Relaxed structures from a DFT study of interstitial O next to interstitial O in SiC (P63mc); 4H polytype

They can include metastable forms, forms that only their symmetry keeps from distorting, and reference structures, such as a clean host or a free molecule. Many lattices were held, and may come from another functional. Learned potentials proposed many of the starting structures, and made any amorphous part.

A supercell with the defect (48 C, 2 O and 48 Si atoms), relaxed in r2SCAN:
98
Lattice="9.2337 5.3311 0 -9.2337 5.3311 0 0 5.3311 10.0772" pbc="T T T"
Si -4.68 7.937 0.022
Si 1.602 7.938 0.022
Si -1.539 7.969 0.007
Si 5.999 5.147 0.161
Si 0.156 10.478 0.161
C -1.539 2.629 1.833
C 1.533 2.65 1.879
C -6.164 5.315 1.888
C -3.084 5.33 1.876
C 0.004 5.33 1.876
C 3.085 5.315 1.888
C -4.646 7.975 1.91
C -1.539 7.992 1.891
C 1.568 7.974 1.91
C 4.622 7.982 1.879
C 6.11 5.293 1.989
C 0.045 10.623 1.989
Si 0.012 1.765 2.522
Si -4.624 4.429 2.501
Si -1.539 4.442 2.499
Si 1.546 4.428 2.501
Si -6.168 7.086 2.535
Si -3.087 7.109 2.512
Si 0.01 7.109 2.512
Si 3.091 7.086 2.536
Si 6.144 7.096 2.522
Si -1.539 9.758 2.549
Si 4.583 4.408 2.58
Si 1.575 9.739 2.58
C -1.539 4.447 4.378
C 1.56 4.431 4.376
C -6.164 7.1 4.426
C -3.082 7.126 4.387
C 0.006 7.126 4.386
C 3.087 7.1 4.426
C 6.161 7.12 4.411
C -1.538 9.794 4.417
C 4.597 9.763 4.376
C -0.004 12.452 4.411
C -4.628 9.765 4.451
C 1.551 9.767 4.452
Si -3.112 5.338 4.96
Si 0.034 5.338 4.96
Si -7.699 8.005 5.048
Si -1.539 8.023 4.995
Si 1.545 7.992 5.05
Si 4.62 8.005 5.047
Si 7.695 8.014 5.048
Si -3.082 10.676 5.041
Si 0.004 10.677 5.041
Si 3.073 5.328 5.053
Si -4.623 7.992 5.05
Si 3.084 10.66 5.054
C 0.075 5.377 6.789
C 6.079 10.708 6.79
C -4.622 8.013 6.938
C -1.54 8.048 6.857
C 1.542 8.014 6.937
C 4.625 8.022 6.93
C -6.156 10.675 6.937
C -3.081 10.693 6.924
C 0 10.694 6.924
C 3.076 10.675 6.938
C -1.54 13.358 6.933
C 1.528 13.354 6.931
Si -1.54 6.224 7.315
Si 1.532 6.232 7.534
Si -3.082 8.917 7.529
Si 0.001 8.918 7.529
Si -1.541 11.585 7.549
Si 4.62 11.563 7.536
Si -6.165 8.896 7.558
Si 3.084 8.896 7.558
Si 6.172 8.956 7.589
Si -4.624 11.578 7.552
Si 1.543 11.579 7.552
Si -0.02 14.288 7.59
O 7.695 10.222 8.438
O -1.539 6.882 9.09
C -3.106 8.961 9.438
C 0.027 8.962 9.437
C -4.661 11.534 9.45
C -1.54 11.55 9.447
C 1.582 11.535 9.449
C 1.499 6.198 9.453
C 6.065 8.772 9.503
C -6.139 8.865 9.455
C 3.06 8.865 9.455
C 4.654 11.529 9.455
C 0.088 14.103 9.504
C 7.694 10.907 9.648
Si -4.595 7.989 10.071
Si 1.518 7.988 10.07
Si -1.539 8.257 10.064
Si -6.168 10.636 10.072
Si 3.089 10.637 10.073
Si -3.107 10.708 10.066
Si 0.029 10.709 10.066

A supercell with the defect (48 C, 2 O and 48 Si atoms), relaxed in HSE06:
98
Lattice="9.2337 5.3311 0 -9.2337 5.3311 0 0 5.3311 10.0772" pbc="T T T"
Si -4.68 7.938 0.021
Si 1.601 7.939 0.021
Si -1.539 7.971 0.005
Si 6 5.147 0.161
Si 0.155 10.478 0.161
C -1.539 2.63 1.835
C 1.534 2.65 1.879
C -6.164 5.315 1.887
C -3.084 5.33 1.876
C 0.004 5.33 1.877
C 3.085 5.315 1.888
C -4.646 7.975 1.909
C -1.539 7.992 1.89
C 1.567 7.975 1.91
C 4.622 7.982 1.879
C 6.11 5.294 1.99
C 0.045 10.624 1.99
Si 0.012 1.766 2.523
Si -4.625 4.429 2.5
Si -1.539 4.441 2.499
Si 1.546 4.429 2.501
Si -6.168 7.086 2.535
Si -3.087 7.11 2.511
Si 0.01 7.11 2.511
Si 3.091 7.087 2.535
Si 6.144 7.097 2.523
Si -1.539 9.758 2.548
Si 4.583 4.408 2.58
Si 1.575 9.739 2.58
C -1.539 4.446 4.378
C 1.56 4.431 4.375
C -6.164 7.1 4.426
C -3.082 7.125 4.387
C 0.006 7.125 4.387
C 3.087 7.1 4.426
C 6.161 7.12 4.412
C -1.538 9.793 4.417
C 4.597 9.762 4.375
C -0.004 12.452 4.412
C -4.628 9.765 4.452
C 1.552 9.766 4.453
Si -3.112 5.337 4.959
Si 0.034 5.337 4.959
Si -7.698 8.004 5.047
Si -1.539 8.022 4.995
Si 1.545 7.991 5.05
Si 4.62 8.004 5.047
Si 7.695 8.014 5.048
Si -3.082 10.676 5.041
Si 0.004 10.676 5.041
Si 3.073 5.328 5.053
Si -4.623 7.991 5.05
Si 3.084 10.66 5.053
C 0.075 5.375 6.789
C 6.079 10.705 6.79
C -4.622 8.013 6.938
C -1.54 8.045 6.858
C 1.542 8.013 6.938
C 4.625 8.022 6.93
C -6.156 10.674 6.937
C -3.08 10.692 6.924
C 0 10.693 6.924
C 3.076 10.674 6.939
C -1.54 13.358 6.934
C 1.528 13.354 6.931
Si -1.54 6.219 7.313
Si 1.533 6.232 7.535
Si -3.081 8.916 7.53
Si 0.001 8.917 7.529
Si -1.541 11.585 7.55
Si 4.62 11.563 7.537
Si -6.165 8.896 7.558
Si 3.084 8.896 7.558
Si 6.171 8.956 7.588
Si -4.624 11.577 7.552
Si 1.542 11.578 7.552
Si -0.02 14.288 7.589
O 7.694 10.229 8.444
O -1.539 6.88 9.098
C -3.106 8.962 9.438
C 0.028 8.963 9.437
C -4.661 11.534 9.449
C 1.582 11.536 9.449
C -1.54 11.55 9.447
C 1.5 6.198 9.453
C 6.066 8.774 9.501
C -6.14 8.866 9.455
C 3.061 8.866 9.455
C 4.654 11.53 9.455
C 0.087 14.105 9.502
C 7.694 10.914 9.643
Si -4.596 7.989 10.07
Si 1.518 7.989 10.069
Si -1.539 8.258 10.065
Si -6.168 10.637 10.071
Si 3.089 10.637 10.072
Si -3.107 10.709 10.065
Si 0.028 10.709 10.065

A supercell with the defect (48 C, 2 O and 48 Si atoms), relaxed in PBEsol:
98
Lattice="9.2337 5.3311 0 -9.2337 5.3311 0 0 5.3311 10.0772" pbc="T T T"
Si -4.684 7.934 0.024
Si 1.606 7.935 0.025
Si -1.539 7.971 0.004
Si 5.993 5.144 0.164
Si 0.162 10.475 0.164
C -1.539 2.625 1.834
C 1.534 2.65 1.878
C -6.165 5.315 1.887
C -3.084 5.329 1.876
C 0.004 5.329 1.876
C 3.086 5.315 1.888
C -4.647 7.974 1.911
C -1.539 7.993 1.89
C 1.569 7.974 1.912
C 4.622 7.981 1.879
C 6.11 5.294 1.994
C 0.045 10.624 1.994
Si 0.013 1.765 2.524
Si -4.625 4.428 2.499
Si -1.539 4.439 2.497
Si 1.547 4.428 2.499
Si -6.17 7.085 2.537
Si -3.087 7.11 2.51
Si 0.009 7.11 2.51
Si 3.093 7.085 2.538
Si 6.144 7.097 2.524
Si -1.539 9.759 2.547
Si 4.582 4.406 2.583
Si 1.576 9.737 2.583
C -1.538 4.446 4.377
C 1.561 4.431 4.374
C -6.165 7.1 4.428
C -3.082 7.127 4.387
C 0.006 7.128 4.386
C 3.088 7.1 4.428
C 6.161 7.122 4.412
C -1.538 9.798 4.416
C 4.596 9.763 4.374
C -0.004 12.453 4.412
C -4.628 9.765 4.455
C 1.552 9.767 4.456
Si -3.112 5.338 4.955
Si 0.034 5.338 4.954
Si -7.699 8.006 5.05
Si -1.538 8.025 4.991
Si 4.621 8.005 5.049
Si -3.082 10.677 5.041
Si 0.005 10.678 5.041
Si 3.072 5.329 5.055
Si -4.623 7.991 5.052
Si 1.546 7.991 5.052
Si 7.695 8.015 5.05
Si 3.085 10.661 5.056
C 0.075 5.378 6.787
C 6.078 10.709 6.789
C -4.623 8.015 6.94
C 1.543 8.016 6.939
C 4.627 8.025 6.932
C -1.54 8.054 6.854
C -6.156 10.677 6.938
C -3.081 10.695 6.924
C 0 10.696 6.924
C 3.076 10.677 6.94
C -1.541 13.359 6.935
C 1.525 13.358 6.932
Si -1.54 6.23 7.302
Si 1.532 6.235 7.536
Si -3.082 8.919 7.529
Si 0.001 8.92 7.528
Si -1.541 11.587 7.55
Si 4.619 11.566 7.538
Si -6.167 8.898 7.558
Si 3.085 8.898 7.558
Si 6.173 8.96 7.592
Si -4.624 11.58 7.552
Si 1.542 11.582 7.553
Si -0.022 14.293 7.593
O 7.695 10.202 8.436
O -1.54 6.873 9.079
C -3.108 8.96 9.436
C 0.029 8.961 9.435
C -4.664 11.531 9.449
C -1.54 11.549 9.446
C 1.584 11.533 9.449
C 1.499 6.199 9.451
C 6.064 8.768 9.503
C -6.139 8.865 9.455
C 3.061 8.865 9.455
C 4.654 11.53 9.453
C 0.09 14.099 9.504
C 7.694 10.899 9.637
Si -4.595 7.988 10.069
Si 1.518 7.987 10.069
Si -1.539 8.258 10.066
Si -6.171 10.635 10.071
Si 3.092 10.636 10.072
Si -3.107 10.709 10.065
Si 0.029 10.71 10.065

A supercell with the defect (48 C, 2 O and 48 Si atoms), relaxed in RPBE:
98
Lattice="9.2337 5.3311 0 -9.2337 5.3311 0 0 5.3311 10.0772" pbc="T T T"
Si -4.685 7.934 0.024
Si 1.607 7.935 0.025
Si -1.539 7.97 0.005
Si 5.992 5.142 0.165
Si 0.163 10.473 0.164
C -1.539 2.628 1.836
C 1.534 2.65 1.878
C -6.165 5.316 1.887
C -3.084 5.33 1.877
C 0.004 5.33 1.877
C 3.086 5.315 1.887
C -4.647 7.974 1.912
C -1.539 7.993 1.89
C 1.569 7.974 1.912
C 4.622 7.982 1.878
C 6.11 5.295 1.995
C 0.045 10.625 1.995
Si 0.013 1.766 2.525
Si -4.625 4.429 2.499
Si -1.539 4.44 2.498
Si 1.547 4.428 2.499
Si -6.17 7.085 2.537
Si -3.087 7.11 2.51
Si 0.01 7.11 2.51
Si 3.093 7.085 2.538
Si 6.144 7.098 2.524
Si -1.539 9.76 2.548
Si 4.581 4.407 2.583
Si 1.576 9.738 2.583
C -1.539 4.446 4.378
C 1.562 4.43 4.373
C -6.164 7.1 4.427
C -3.082 7.127 4.386
C 0.006 7.128 4.385
C 3.088 7.099 4.427
C 6.161 7.122 4.412
C -1.538 9.798 4.416
C 4.595 9.762 4.373
C -0.004 12.453 4.412
C -4.628 9.765 4.454
C 1.552 9.767 4.456
Si -3.112 5.338 4.954
Si 0.034 5.338 4.953
Si -7.698 8.005 5.048
Si -1.539 8.025 4.991
Si 4.62 8.005 5.048
Si 7.695 8.014 5.049
Si -3.082 10.677 5.041
Si 0.005 10.678 5.041
Si 3.072 5.328 5.055
Si -4.623 7.99 5.052
Si 1.545 7.991 5.051
Si 3.085 10.66 5.055
C 0.077 5.377 6.785
C 6.076 10.707 6.787
C -4.623 8.014 6.94
C 1.542 8.015 6.939
C 4.626 8.024 6.931
C -1.54 8.054 6.854
C -6.156 10.676 6.938
C -3.081 10.695 6.924
C 0 10.696 6.924
C 3.076 10.676 6.94
C -1.54 13.357 6.933
C 1.526 13.356 6.931
Si -1.54 6.228 7.298
Si 1.533 6.234 7.536
Si -3.082 8.919 7.529
Si 0.001 8.92 7.529
Si -1.541 11.586 7.549
Si 4.619 11.565 7.537
Si -6.167 8.897 7.558
Si 3.084 8.897 7.558
Si 6.171 8.957 7.59
Si -4.624 11.579 7.552
Si 1.542 11.581 7.553
Si -0.019 14.29 7.591
O 7.695 10.205 8.435
O -1.539 6.88 9.087
C -3.109 8.962 9.437
C 0.031 8.963 9.436
C -4.664 11.531 9.448
C -1.54 11.548 9.446
C 1.585 11.534 9.448
C 1.498 6.199 9.451
C 6.062 8.766 9.502
C -6.139 8.865 9.454
C 3.06 8.865 9.454
C 4.655 11.53 9.453
C 0.091 14.097 9.503
C 7.694 10.901 9.649
Si -4.595 7.988 10.069
Si 1.518 7.987 10.069
Si -1.539 8.266 10.071
Si -6.171 10.635 10.071
Si 3.092 10.636 10.072
Si -3.108 10.71 10.065
Si 0.029 10.711 10.065
